Relaxed structures from a DFT study of interstitial C at the perfect screw dislocation in Si (Fd-3m)

They can include metastable forms and reference structures, such as a clean host or a free molecule. Learned potentials proposed many of the starting structures, and made any amorphous part.

The defect in the dipole's cell (CSi576), relaxed in r2SCAN:
577
Lattice="20.3435 -18.8596 1.9249 19.8426 18.8596 -1.9245 0 0 15.3992" pbc="T T T"
Si 28.893 9.811 -0.959
Si 13.281 8.979 -0.689
Si 26.665 9.056 -0.738
Si 13.277 6.62 -0.626
Si 24.414 13.007 -0.575
Si 17.765 5.878 -0.461
Si 24.447 5.917 -0.539
Si 19.984 6.683 -0.453
Si 19.975 9.04 -0.492
Si 15.503 9.777 -0.549
Si 22.197 9.843 -0.537
Si 15.502 12.135 -0.513
Si 22.19 12.202 -0.482
Si 17.721 12.935 -0.438
Si 17.793 3.523 -0.323
Si 17.697 15.29 -0.304
Si 19.908 16.105 -0.285
Si 13.57 -0.451 0.049
Si 26.814 -0.387 0.038
Si 15.735 0.366 -0.031
Si 39.038 0.386 0.013
Si 19.835 18.457 -0.04
Si 5.591 0.443 0.084
Si 24.645 -3.507 0.401
Si 13.504 -2.811 0.36
Si 5.484 2.789 0.36
Si 34.47 3.421 0.399
Si 32.224 2.588 0.52
Si 11.319 -3.702 0.645
Si 26.864 -2.707 0.563
Si 29.018 0.284 0.575
Si 7.716 3.514 0.609
Si 11.307 -6.022 0.719
Si 7.71 5.89 0.704
Si 29.154 -6.644 0.841
Si 30.01 6.658 0.842
Si 30.016 9.018 0.92
Si 9.056 -6.689 1.043
Si 9.925 6.66 1.05
Si 9.926 9.026 0.97
Si 27.77 3.543 1.13
Si 27.784 5.9 1.121
Si 31.36 -5.862 1.185
Si 12.159 9.776 1.191
Si 25.549 9.844 1.229
Si 31.357 -3.479 1.288
Si 14.409 5.848 1.344
Si 25.547 12.209 1.299
Si 6.762 -2.664 1.38
Si 12.204 2.681 1.35
Si 16.633 6.647 1.439
Si 23.328 6.702 1.395
Si 16.627 9.003 1.391
Si 23.321 9.061 1.369
Si 18.848 9.806 1.433
Si 14.382 12.913 1.404
Si 4.544 -3.489 1.502
Si 25.567 2.773 1.52
Si 14.425 3.49 1.491
Si 21.106 5.903 1.478
Si 18.839 12.162 1.479
Si 21.057 12.967 1.467
Si 33.593 -2.794 1.561
Si 10.284 -0.548 1.605
Si 18.916 2.736 1.634
Si 21.128 3.547 1.606
Si 21.027 15.322 1.61
Si 25.558 0.42 1.829
Si 33.471 -0.452 1.867
Si 23.377 -0.388 1.906
Si 2.186 0.415 1.91
Si 12.404 0.356 1.883
Si 18.991 0.386 1.895
Si 35.694 0.362 1.93
Si 16.783 -0.429 1.951
Si 6.672 -0.338 2.03
Si 19.149 -16.122 2.184
Si 21.362 -15.307 2.205
Si 21.279 -3.542 2.21
Si 16.831 -2.783 2.185
Si 21.345 -12.951 2.334
Si 19.087 -6.706 2.339
Si 21.307 -5.897 2.349
Si 14.619 -3.59 2.29
Si 23.49 -2.728 2.258
Si 35.647 2.703 2.268
Si 4.357 3.575 2.287
Si 16.862 -12.241 2.377
Si 23.564 -12.147 2.41
Si 16.866 -9.876 2.424
Si 23.566 -9.789 2.442
Si 19.09 -9.065 2.382
Si 14.63 -5.946 2.42
Si 14.633 -13.06 2.466
Si 25.794 -6.626 2.519
Si 10.154 -2.773 2.512
Si 12.41 -9.099 2.621
Si 25.787 -8.981 2.58
Si 12.415 -6.748 2.63
Si 28.051 -3.497 2.6
Si 31.13 3.479 2.551
Si 28.033 -5.862 2.713
Si 8.812 2.87 2.657
Si 31.143 5.843 2.696
Si 8.707 0.564 2.934
Si 28.893 9.824 2.895
Si 7.935 -5.868 3.035
Si 28.816 0.534 2.992
Si 11.058 5.854 3.044
Si 32.506 -6.728 3.109
Si 28.885 2.855 3.052
Si 26.675 6.677 3.105
Si 26.67 9.045 3.117
Si 7.945 -3.498 3.156
Si 11.061 3.487 3.183
Si 13.284 6.637 3.229
Si 13.279 8.998 3.163
Si 30.259 -2.772 3.252
Si 24.444 5.921 3.313
Si 15.506 9.778 3.303
Si 22.194 9.836 3.31
Si 15.501 12.133 3.337
Si 24.41 12.996 3.263
Si 24.448 3.568 3.438
Si 17.757 5.871 3.387
Si 19.978 6.677 3.393
Si 19.971 9.034 3.356
Si 22.187 12.194 3.365
Si 17.719 12.938 3.414
Si 34.72 -3.593 3.469
Si 3.393 -2.719 3.486
Si 15.563 2.705 3.476
Si 17.781 3.514 3.523
Si 36.928 -2.786 3.566
Si 22.239 2.765 3.553
Si 17.697 15.294 3.552
Si 19.907 16.107 3.572
Si 3.234 -0.379 3.825
Si 20.103 -0.404 3.845
Si 26.75 -0.357 3.754
Si 36.868 -0.434 3.802
Si 15.607 0.36 3.828
Si 22.294 0.414 3.806
Si 39.074 0.384 3.846
Si 19.828 18.456 3.84
Si 13.382 -0.457 3.93
Si 5.401 0.436 3.902
Si 32.507 0.359 3.905
Si 22.489 -16.094 4.103
Si 18.022 -15.346 4.141
Si 17.949 -3.57 4.125
Si 20.159 -2.755 4.102
Si 24.633 -3.494 4.246
Si 13.49 -2.802 4.209
Si 30.416 -0.581 4.23
Si 5.47 2.795 4.212
Si 18.003 -12.99 4.278
Si 24.685 -12.931 4.337
Si 20.224 -12.182 4.268
Si 20.218 -9.825 4.309
Si 15.754 -6.73 4.332
Si 22.436 -6.661 4.3
Si 17.972 -5.926 4.256
Si 34.514 3.488 4.253
Si 13.53 -12.251 4.435
Si 15.754 -9.088 4.364
Si 22.441 -9.02 4.352
Si 24.659 -5.855 4.399
Si 26.853 -2.681 4.375
Si 32.291 2.687 4.385
Si 26.909 -12.15 4.509
Si 13.536 -9.895 4.5
Si 26.91 -9.795 4.522
Si 11.258 -3.527 4.459
Si 7.655 3.685 4.497
Si 11.266 -5.903 4.554
Si 7.668 6.004 4.572
Si 29.15 -6.69 4.7
Si 30.016 6.653 4.685
Si 29.14 -9.047 4.77
Si 9.93 9.023 4.827
Si 30.019 9.016 4.762
Si 9.05 -6.671 4.901
Si 9.921 6.666 4.898
Si 31.402 -6.028 5.031
Si 27.792 5.901 5.01
Si 31.415 -3.712 5.112
Si 27.783 3.54 5.075
Si 12.164 9.762 5.07
Si 25.538 9.856 5.069
Si 25.535 12.214 5.146
Si 6.771 -2.696 5.202
Si 12.214 2.654 5.23
Si 14.406 5.844 5.2
Si 23.32 6.706 5.244
Si 16.627 8.999 5.243
Si 23.316 9.063 5.218
Si 4.549 -3.505 5.341
Si 21.1 5.906 5.326
Si 16.634 6.641 5.292
Si 18.85 9.805 5.284
Si 18.842 12.163 5.33
Si 14.386 12.906 5.26
Si 21.063 12.97 5.317
Si 33.598 -2.815 5.396
Si 25.565 2.787 5.366
Si 14.434 3.478 5.35
Si 8.686 0.534 5.457
Si 18.906 2.738 5.482
Si 21.117 3.551 5.457
Si 21.038 15.328 5.46
Si 33.666 -0.458 5.732
Si 6.565 -0.371 5.737
Si 18.973 0.386 5.722
Si 25.629 0.44 5.651
Si 16.781 -0.432 5.755
Si 23.423 -0.376 5.751
Si 2.191 0.414 5.812
Si 35.828 0.36 5.79
Si 12.303 0.327 5.878
Si 19.159 -16.126 6.028
Si 16.825 -2.783 6.026
Si 21.371 -15.316 6.05
Si 14.615 -3.593 6.135
Si 21.282 -3.533 6.061
Si 23.494 -2.718 6.11
Si 35.672 2.702 6.109
Si 4.355 3.574 6.143
Si 21.35 -12.96 6.182
Si 16.881 -12.213 6.227
Si 19.097 -9.052 6.234
Si 19.09 -6.695 6.192
Si 21.309 -5.889 6.201
Si 14.659 -13.015 6.325
Si 23.57 -12.156 6.259
Si 16.876 -9.856 6.276
Si 23.563 -9.8 6.291
Si 14.632 -5.949 6.261
Si 12.407 -9.091 6.443
Si 25.79 -9.019 6.424
Si 12.409 -6.733 6.431
Si 25.783 -6.658 6.361
Si 28.005 -3.516 6.412
Si 8.819 2.758 6.365
Si 31.123 3.484 6.422
Si 10.164 -2.882 6.505
Si 28.01 -5.879 6.552
Si 31.136 5.853 6.55
Si 30.375 -0.602 6.695
Si 28.892 9.816 6.741
Si 10.268 -0.576 6.782
Si 7.919 -5.864 6.892
Si 30.251 -2.908 6.95
Si 11.041 5.851 6.892
Si 26.649 6.734 6.942
Si 32.514 -6.752 7.006
Si 7.916 -3.498 7.034
Si 28.893 2.791 6.999
Si 11.029 3.482 7.008
Si 13.278 8.984 7.031
Si 26.656 9.079 6.958
Si 13.276 6.623 7.085
Si 24.416 13 7.123
Si 17.767 5.877 7.241
Si 24.437 5.931 7.162
Si 19.988 6.681 7.249
Si 19.977 9.038 7.209
Si 15.505 9.773 7.155
Si 22.2 9.84 7.163
Si 15.502 12.129 7.191
Si 22.191 12.199 7.218
Si 34.714 -3.601 7.313
Si 3.412 -2.721 7.331
Si 15.584 2.71 7.336
Si 24.447 3.578 7.289
Si 17.72 12.934 7.266
Si 36.921 -2.787 7.423
Si 22.236 2.77 7.398
Si 17.797 3.523 7.382
Si 17.697 15.29 7.402
Si 19.907 16.105 7.419
Si 32.394 0.315 7.603
Si 22.272 0.418 7.632
Si 3.36 -0.377 7.691
Si 20.072 -0.401 7.685
Si 26.616 -0.384 7.664
Si 36.873 -0.439 7.7
Si 15.742 0.367 7.673
Si 39.059 0.385 7.722
Si 19.828 18.456 7.68
Si 13.575 -0.449 7.75
Si 5.587 0.442 7.787
Si 28.717 0.568 7.834
Si 22.486 -16.092 7.965
Si 18.038 -15.339 7.987
Si 17.943 -3.563 7.974
Si 20.154 -2.751 7.951
Si 18.012 -12.985 8.126
Si 20.23 -12.18 8.115
Si 22.435 -6.664 8.15
Si 17.967 -5.919 8.108
Si 24.632 -3.507 8.092
Si 13.506 -2.809 8.06
Si 5.482 2.788 8.063
Si 34.523 3.472 8.087
Si 24.687 -12.93 8.197
Si 20.222 -9.824 8.157
Si 15.753 -9.08 8.216
Si 22.442 -9.02 8.2
Si 15.747 -6.723 8.184
Si 24.656 -5.865 8.243
Si 26.848 -2.699 8.228
Si 32.305 2.648 8.203
Si 13.525 -12.228 8.287
Si 13.525 -9.864 8.348
Si 11.32 -3.7 8.344
Si 7.715 3.514 8.312
Si 26.902 -12.13 8.407
Si 26.906 -9.78 8.4
Si 11.309 -6.019 8.418
Si 7.709 5.89 8.408
Si 29.144 -6.679 8.544
Si 30.02 6.672 8.542
Si 29.142 -9.039 8.622
Si 30.025 9.031 8.618
Si 9.056 -6.685 8.743
Si 9.925 9.028 8.681
Si 27.765 6.012 8.849
Si 9.925 6.661 8.755
Si 31.371 -5.944 8.882
Si 27.753 3.697 8.898
Si 12.152 9.793 8.917
Si 25.55 9.846 8.938
Si 31.37 -3.593 8.954
Si 25.548 12.211 9.002
Si 6.763 -2.665 9.081
Si 12.204 2.681 9.052
Si 14.41 5.85 9.051
Si 16.635 6.647 9.141
Si 23.33 6.705 9.105
Si 16.628 9.004 9.095
Si 23.322 9.063 9.073
Si 18.849 9.806 9.135
Si 14.378 12.913 9.105
Si 4.546 -3.493 9.202
Si 33.583 -2.819 9.236
Si 25.572 2.801 9.212
Si 14.426 3.49 9.195
Si 21.11 5.903 9.183
Si 18.84 12.161 9.182
Si 21.058 12.966 9.168
Si 10.286 -0.548 9.305
Si 18.924 2.737 9.342
Si 21.139 3.547 9.32
Si 21.027 15.321 9.312
Si 33.483 -0.478 9.531
Si 25.489 0.444 9.517
Si 23.33 -0.377 9.609
Si 2.181 0.416 9.622
Si 12.407 0.356 9.584
Si 18.998 0.388 9.613
Si 35.698 0.354 9.629
Si 16.789 -0.427 9.66
Si 6.672 -0.339 9.731
Si 19.157 -16.122 9.883
Si 21.367 -15.306 9.905
Si 21.282 -3.536 9.91
Si 16.835 -2.781 9.888
Si 21.346 -12.951 10.035
Si 19.092 -6.697 10.04
Si 14.622 -3.586 9.991
Si 23.493 -2.716 9.956
Si 35.656 2.701 9.961
Si 4.356 3.579 9.99
Si 16.882 -12.219 10.074
Si 23.564 -12.147 10.111
Si 16.877 -9.86 10.124
Si 23.564 -9.79 10.143
Si 19.099 -9.054 10.083
Si 14.634 -5.941 10.121
Si 21.311 -5.89 10.052
Si 14.659 -13.024 10.163
Si 25.785 -6.632 10.215
Si 10.155 -2.772 10.213
Si 31.167 3.488 10.236
Si 12.416 -9.088 10.321
Si 25.782 -8.985 10.28
Si 12.419 -6.739 10.33
Si 28.011 -3.511 10.271
Si 28.752 0.602 10.253
Si 28.019 -5.871 10.404
Si 8.812 2.87 10.357
Si 31.158 5.851 10.394
Si 8.708 0.563 10.633
Si 28.898 9.827 10.599
Si 7.936 -5.867 10.736
Si 28.926 2.869 10.72
Si 11.058 5.855 10.746
Si 26.676 6.705 10.848
Si 26.67 9.065 10.84
Si 32.491 -6.703 10.854
Si 7.947 -3.498 10.856
Si 30.239 -2.864 10.861
Si 11.06 3.487 10.885
Si 13.283 6.642 10.934
Si 13.276 9.006 10.875
Si 24.452 5.927 11.026
Si 15.505 9.784 11.004
Si 22.195 9.836 11.013
Si 15.497 12.141 11.041
Si 24.411 12.995 10.967
Si 17.759 5.87 11.089
Si 19.98 6.677 11.097
Si 19.973 9.033 11.057
Si 22.189 12.194 11.066
Si 17.716 12.942 11.114
Si 34.707 -3.596 11.158
Si 3.394 -2.722 11.187
Si 15.566 2.701 11.176
Si 17.784 3.514 11.226
Si 24.485 3.572 11.157
Si 36.913 -2.783 11.266
Si 22.268 2.768 11.265
Si 17.688 15.298 11.251
Si 19.9 16.108 11.271
Si 30.306 -0.597 11.418
Si 26.801 -0.319 11.358
Si 3.237 -0.38 11.528
Si 36.821 -0.433 11.532
Si 15.609 0.359 11.532
Si 22.326 0.419 11.544
Si 19.821 18.459 11.541
Si 13.383 -0.457 11.633
Si 20.126 -0.397 11.567
Si 5.403 0.438 11.603
Si 32.457 0.353 11.565
Si 39.043 0.383 11.563
Si 22.488 -16.092 11.808
Si 18.03 -15.345 11.84
Si 17.958 -3.565 11.827
Si 20.171 -2.75 11.807
Si 24.658 -3.467 11.94
Si 13.492 -2.802 11.91
Si 5.471 2.797 11.913
Si 34.522 3.487 11.941
Si 18.007 -12.987 11.979
Si 24.687 -12.925 12.039
Si 20.227 -12.176 11.97
Si 20.225 -9.817 12.011
Si 15.759 -6.723 12.033
Si 22.45 -6.647 12.002
Si 17.977 -5.92 11.958
Si 13.543 -12.238 12.133
Si 15.76 -9.08 12.065
Si 22.449 -9.008 12.053
Si 24.675 -5.831 12.098
Si 26.88 -2.628 12.06
Si 32.301 2.683 12.076
Si 26.91 -12.139 12.211
Si 13.542 -9.885 12.2
Si 26.914 -9.781 12.224
Si 11.26 -3.525 12.159
Si 7.656 3.689 12.197
Si 11.268 -5.9 12.255
Si 7.67 6.01 12.271
Si 29.149 -6.657 12.404
Si 30.035 6.652 12.392
Si 29.142 -9.021 12.474
Si 9.93 9.037 12.525
Si 30.025 9.014 12.462
Si 9.053 -6.669 12.602
Si 9.922 6.676 12.597
Si 27.827 5.866 12.723
Si 31.37 -5.915 12.764
Si 27.874 3.486 12.797
Si 12.155 9.798 12.769
Si 25.538 9.862 12.786
Si 31.356 -3.555 12.871
Si 6.772 -2.696 12.901
Si 12.213 2.652 12.928
Si 14.408 5.837 12.896
Si 16.627 9.002 12.942
Si 23.317 9.062 12.922
Si 25.535 12.218 12.855
Si 4.551 -3.506 13.042
Si 14.433 3.474 13.046
Si 21.102 5.905 13.029
Si 16.632 6.643 12.99
Si 23.321 6.705 12.951
Si 18.85 9.806 12.982
Si 18.843 12.164 13.027
Si 14.379 12.923 12.961
Si 21.064 12.971 13.015
Si 33.588 -2.815 13.084
Si 25.632 2.785 13.084
Si 8.688 0.534 13.155
Si 18.913 2.737 13.182
Si 21.126 3.55 13.158
Si 21.037 15.328 13.156
Si 6.569 -0.371 13.436
Si 18.98 0.386 13.432
Si 25.793 0.444 13.37
Si 33.515 -0.485 13.462
Si 16.787 -0.432 13.459
Si 23.533 -0.364 13.47
Si 2.188 0.416 13.511
Si 35.712 0.351 13.511
Si 30.073 0.458 13.497
Si 12.3 0.326 13.577
Si 19.152 -16.124 13.735
Si 16.828 -2.783 13.727
Si 21.369 -15.311 13.754
Si 14.617 -3.593 13.836
Si 21.303 -3.522 13.763
Si 23.524 -2.707 13.815
Si 35.643 2.694 13.817
Si 4.355 3.579 13.842
Si 21.355 -12.952 13.884
Si 16.882 -12.212 13.928
Si 19.101 -9.047 13.935
Si 19.099 -6.689 13.893
Si 21.321 -5.88 13.902
Si 14.66 -13.015 14.023
Si 23.577 -12.14 13.961
Si 16.88 -9.853 13.977
Si 23.58 -9.777 13.992
Si 14.634 -5.947 13.962
Si 12.411 -9.089 14.144
Si 25.811 -8.976 14.124
Si 12.411 -6.732 14.132
Si 25.824 -6.599 14.064
Si 28.079 -3.37 14.125
Si 8.82 2.758 14.063
Si 31.154 3.483 14.091
Si 10.163 -2.882 14.205
Si 28.059 -5.776 14.252
Si 31.145 5.852 14.266
Si 10.265 -0.576 14.482
Si 7.919 -5.864 14.594
Si 29.046 2.483 14.626
Si 11.042 5.851 14.586
Si 26.667 6.701 14.644
Si 32.495 -6.7 14.71
Si 7.916 -3.498 14.735
Si 30.291 -2.523 14.742
Si 11.029 3.482 14.705
Si 34.7 -3.583 15.018
Si 3.412 -2.72 15.028
C 30.425 -0.607 15.03
Si 15.582 2.708 15.031
Si 24.463 3.562 14.988
Si 36.911 -2.782 15.122
Si 22.248 2.765 15.096
Si 22.319 0.413 15.329
Si 3.365 -0.376 15.384
Si 20.103 -0.401 15.381
Si 36.841 -0.432 15.39
Si 32.192 0.196 15.374
Si 20.161 -2.751 15.649
Si 22.486 -16.089 15.665
Si 18.019 -15.349 15.692
Si 17.948 -3.562 15.673
Si 18.003 -12.993 15.828
Si 20.224 -12.183 15.816
Si 22.442 -6.663 15.849
Si 17.969 -5.919 15.807
Si 24.691 -12.923 15.896
Si 20.222 -9.827 15.857
Si 15.753 -9.082 15.917
Si 22.444 -9.019 15.9
Si 15.749 -6.724 15.884
Si 24.666 -5.861 15.947
Si 13.528 -12.232 15.988
Si 13.527 -9.868 16.049
Si 26.906 -12.118 16.105
Si 26.914 -9.764 16.097
Si 29.147 -9.014 16.317
